Relaxed surfaces of FeAlCu2Te4 (P-4m2)

Miller indices refer to the conventional cell with roughly a = 4.3 Å, c = 12.1 Å. A slab's termination, or an adsorbate's site, needn't be the most stable one. Unless it was free, the lattice is the bulk crystal's, which may come from another functional.

A (001) slab (2 Al, 4 Cu, 2 Fe and 8 Te atoms), relaxed in r2SCAN with the first 6 atoms held:
16
Lattice="5.9897 0 0 0 5.9897 0 0 0 26.2272" pbc="T T F"
Te 4.492 1.497 11.562
Te 1.497 4.492 11.562
Cu 2.995 0 13.012
Cu 0 2.995 13.012
Te 1.497 1.497 14.464
Te 4.492 4.492 14.464
Te 1.465 1.53 8.55
Te 4.525 4.46 8.55
Cu 2.995 0 9.918
Fe 0 0 10.001
Fe 2.995 2.995 10
Al 0 0 16.119
Al 2.995 2.995 16.12
Cu 2.995 0 16.358
Te 4.546 1.551 17.686
Te 1.444 4.439 17.686

A (114) slab (10 Al, 20 Cu, 10 Fe and 40 Te atoms), relaxed in r2SCAN:
80
Lattice="5.9897 0 0 0 33.8657 0 0 0 22.8601" pbc="T T F"
Te 1.416 6.548 6.881
Te 1.416 23.481 6.881
Te 1.312 14.77 7.005
Te 1.312 31.703 7.005
Te 1.576 2.225 7.133
Te 1.576 19.158 7.133
Te 1.376 10.721 7.258
Te 1.376 27.654 7.258
Cu 0.476 0.043 7.806
Cu 0.476 16.975 7.806
Al 0.561 4.476 8.023
Al 0.561 21.409 8.023
Cu 0.416 8.532 8.083
Cu 0.416 25.465 8.083
Fe 0.874 12.853 8.655
Fe 0.874 29.786 8.655
Cu 2.603 6.26 9.13
Cu 2.722 14.759 9.122
Cu 2.603 23.193 9.13
Cu 2.722 31.692 9.122
Te 4.318 12.696 9.204
Te 4.387 16.799 9.239
Te 4.318 29.629 9.204
Te 4.387 33.732 9.239
Al 3.003 2.096 9.31
Fe 2.851 10.574 9.306
Al 3.003 19.029 9.31
Fe 2.851 27.507 9.306
Te 4.237 8.398 9.354
Te 4.237 25.33 9.354
Te 4.384 4.354 9.506
Te 4.384 21.287 9.506
Cu 5.88 12.675 11.22
Cu 5.88 29.608 11.22
Te 1.354 6.36 11.404
Fe 5.781 8.458 11.43
Te 1.426 14.763 11.378
Al 5.86 16.924 11.43
Te 1.354 23.292 11.404
Fe 5.781 25.391 11.43
Te 1.426 31.696 11.378
Al 5.86 33.857 11.43
Te 1.426 2.153 11.482
Te 1.354 10.556 11.457
Te 1.426 19.086 11.482
Te 1.354 27.489 11.457
Cu 5.88 4.24 11.64
Cu 5.88 21.173 11.64
Te 4.384 12.561 13.354
Te 4.384 29.494 13.354
Te 4.237 8.518 13.506
Te 4.237 25.451 13.506
Te 4.387 0.117 13.621
Fe 2.851 6.342 13.554
Al 3.003 14.82 13.551
Te 4.387 17.05 13.621
Fe 2.851 23.275 13.554
Al 3.003 31.752 13.551
Cu 2.722 2.156 13.738
Te 4.318 4.22 13.656
Cu 2.603 10.656 13.731
Cu 2.722 19.089 13.738
Te 4.318 21.153 13.656
Cu 2.603 27.589 13.731
Fe 0.874 4.063 14.205
Fe 0.874 20.996 14.205
Cu 0.416 8.383 14.777
Al 0.561 12.44 14.837
Cu 0.416 25.316 14.777
Al 0.561 29.373 14.837
Cu 0.476 16.873 15.054
Cu 0.476 33.806 15.054
Te 1.376 6.194 15.602
Te 1.376 23.127 15.602
Te 1.576 14.69 15.728
Te 1.576 31.623 15.728
Te 1.312 2.145 15.855
Te 1.312 19.078 15.855
Te 1.416 10.368 15.98
Te 1.416 27.301 15.98

A (001) slab (2 Al, 4 Cu, 2 Fe and 8 Te atoms), relaxed in r2SCAN with the first 8 atoms held:
16
Lattice="5.9897 0 0 0 5.9897 0 0 0 24.7749" pbc="T T F"
Fe 0 0 10.071
Fe 2.995 2.995 10.071
Te 4.492 1.497 11.562
Te 1.497 4.492 11.562
Cu 2.995 0 13.012
Cu 0 2.995 13.012
Te 1.497 1.497 14.464
Te 4.492 4.492 14.464
Cu 2.995 0 7.43
Cu 0 2.995 7.43
Te 1.497 1.497 8.494
Te 4.492 4.492 8.494
Al 0 0 16.111
Al 2.995 2.995 16.112
Te 4.492 1.497 17.66
Te 1.497 4.492 17.66

A (100) slab (6 Al, 12 Cu, 6 Fe and 24 Te atoms), relaxed in r2SCAN with the first 24 atoms held:
48
Lattice="8.4708 0 0 -4.2354 11.9672 0 0 0 26.9661" pbc="T T F"
Fe 0 0 11.365
Fe 4.235 0 11.365
Te 2.118 1.491 11.365
Te 6.353 1.491 11.365
Al 0 5.984 11.365
Al 4.235 5.984 11.365
Te -2.118 7.574 11.365
Te 2.118 7.574 11.365
Cu 2.118 2.941 13.483
Cu 6.353 2.941 13.483
Te 0 4.393 13.483
Te 4.235 4.393 13.483
Cu -2.118 9.026 13.483
Cu 2.118 9.026 13.483
Te 0 10.476 13.483
Te 4.235 10.476 13.483
Fe 0 0 15.601
Fe 4.235 0 15.601
Te 2.118 1.491 15.601
Te 6.353 1.491 15.601
Al 0 5.984 15.601
Al 4.235 5.984 15.601
Te -2.118 7.574 15.601
Te 2.118 7.574 15.601
Te 2.118 1.447 7.206
Te 6.353 1.447 7.206
Fe 0 1.428 8.744
Fe 4.235 1.428 8.744
Cu 2.118 3.036 9.226
Cu 6.353 3.036 9.226
Te 0 4.514 9.183
Te 4.235 4.514 9.183
Te 0 10.693 9.176
Te 4.235 10.693 9.176
Cu -2.118 10.162 10.539
Cu 2.118 10.162 10.539
Cu 2.118 3.618 17.016
Cu 6.353 3.618 17.016
Te 0 10.419 17.689
Te 4.235 10.419 17.689
Te 0 4.759 17.882
Te 4.235 4.759 17.882
Cu -2.118 8.867 17.864
Cu 2.118 8.867 17.864
Al 0 7.469 18.695
Al 4.235 7.469 18.695
Te -2.118 7.713 20.242
Te 2.118 7.713 20.242

A (100) slab (12 Al, 24 Cu, 12 Fe and 48 Te atoms, net moment 0.4 μB), relaxed in r2SCAN:
96
Lattice="8.4708 0 0 0 23.9344 0 0 0 26.9661" pbc="T T F"
Te 0 3.888 7.12
Te 4.235 3.927 7.096
Te 0 10.368 7.11
Te 4.235 10.366 7.113
Cu 2.118 11.532 7.677
Cu 6.352 11.532 7.677
Cu 2.133 2.915 8.02
Cu 6.338 2.915 8.02
Al 0 5.625 9.033
Al 4.235 5.63 9.033
Te 2.115 7.218 9.004
Te 6.355 7.218 9.004
Te 2.119 19.671 9.031
Te 6.352 19.671 9.031
Fe 0 12.066 9.065
Fe 4.235 12.068 9.067
Te 2.117 13.636 9.119
Te 6.354 13.636 9.119
Te 2.118 0.804 9.4
Te 6.353 0.804 9.4
Al 4.235 18.931 10.39
Al 0 18.972 10.428
Fe 0 0.81 10.999
Fe 4.235 0.768 10.97
Cu 2.117 8.835 11.008
Cu 6.354 8.835 11.008
Te 0 10.327 11.081
Te 4.235 10.324 11.077
Te 0 4.026 11.268
Te 4.235 4.038 11.271
Cu 2.113 14.997 11.322
Cu 6.358 14.997 11.322
Cu 2.123 2.503 11.354
Cu 6.348 2.503 11.354
Te 0 16.498 11.38
Te 4.235 16.481 11.383
Cu 2.11 20.581 11.476
Cu 6.36 20.581 11.476
Te 0 22.168 11.745
Te 4.235 22.172 11.748
Te 2.114 7.366 13.202
Te 6.357 7.366 13.202
Fe 0 11.754 13.187
Fe 4.235 11.756 13.185
Al 0 5.729 13.265
Al 4.235 5.737 13.265
Te 2.115 13.293 13.267
Te 6.356 13.293 13.267
Te 2.121 1.326 13.699
Te 6.35 1.326 13.699
Al 0 17.704 13.701
Al 4.235 17.696 13.702
Te 2.121 19.333 13.764
Te 6.349 19.333 13.764
Fe 0 23.723 13.781
Fe 4.235 23.722 13.78
Te 0 10.205 15.218
Te 4.235 10.201 15.222
Cu 2.125 8.614 15.49
Cu 6.346 8.614 15.49
Cu 2.122 3.03 15.644
Cu 6.348 3.03 15.644
Te 0 4.514 15.583
Te 4.235 4.53 15.586
Cu 2.113 14.47 15.612
Cu 6.358 14.47 15.612
Te 0 16.005 15.695
Te 4.235 15.993 15.698
Te 0 22.291 15.889
Te 4.235 22.294 15.885
Fe 0 12.735 15.996
Fe 4.235 12.777 15.967
Cu 2.118 20.803 15.958
Cu 6.352 20.803 15.958
Al 4.235 7.004 16.539
Al 0 6.964 16.576
Te 2.117 12.771 17.566
Te 6.354 12.771 17.566
Te 2.119 1.669 17.848
Te 6.352 1.669 17.848
Fe 0 0.101 17.899
Fe 4.235 0.098 17.901
Te 2.117 7.704 17.936
Te 6.354 7.704 17.936
Al 0 17.597 17.933
Al 4.235 17.592 17.933
Te 2.12 19.185 17.962
Te 6.351 19.185 17.962
Cu 2.103 14.882 18.946
Cu 6.368 14.882 18.946
Cu 2.117 23.499 19.289
Cu 6.354 23.499 19.289
Te 4.235 15.855 19.846
Te 0 15.894 19.87
Te 0 22.333 19.853
Te 4.235 22.335 19.856
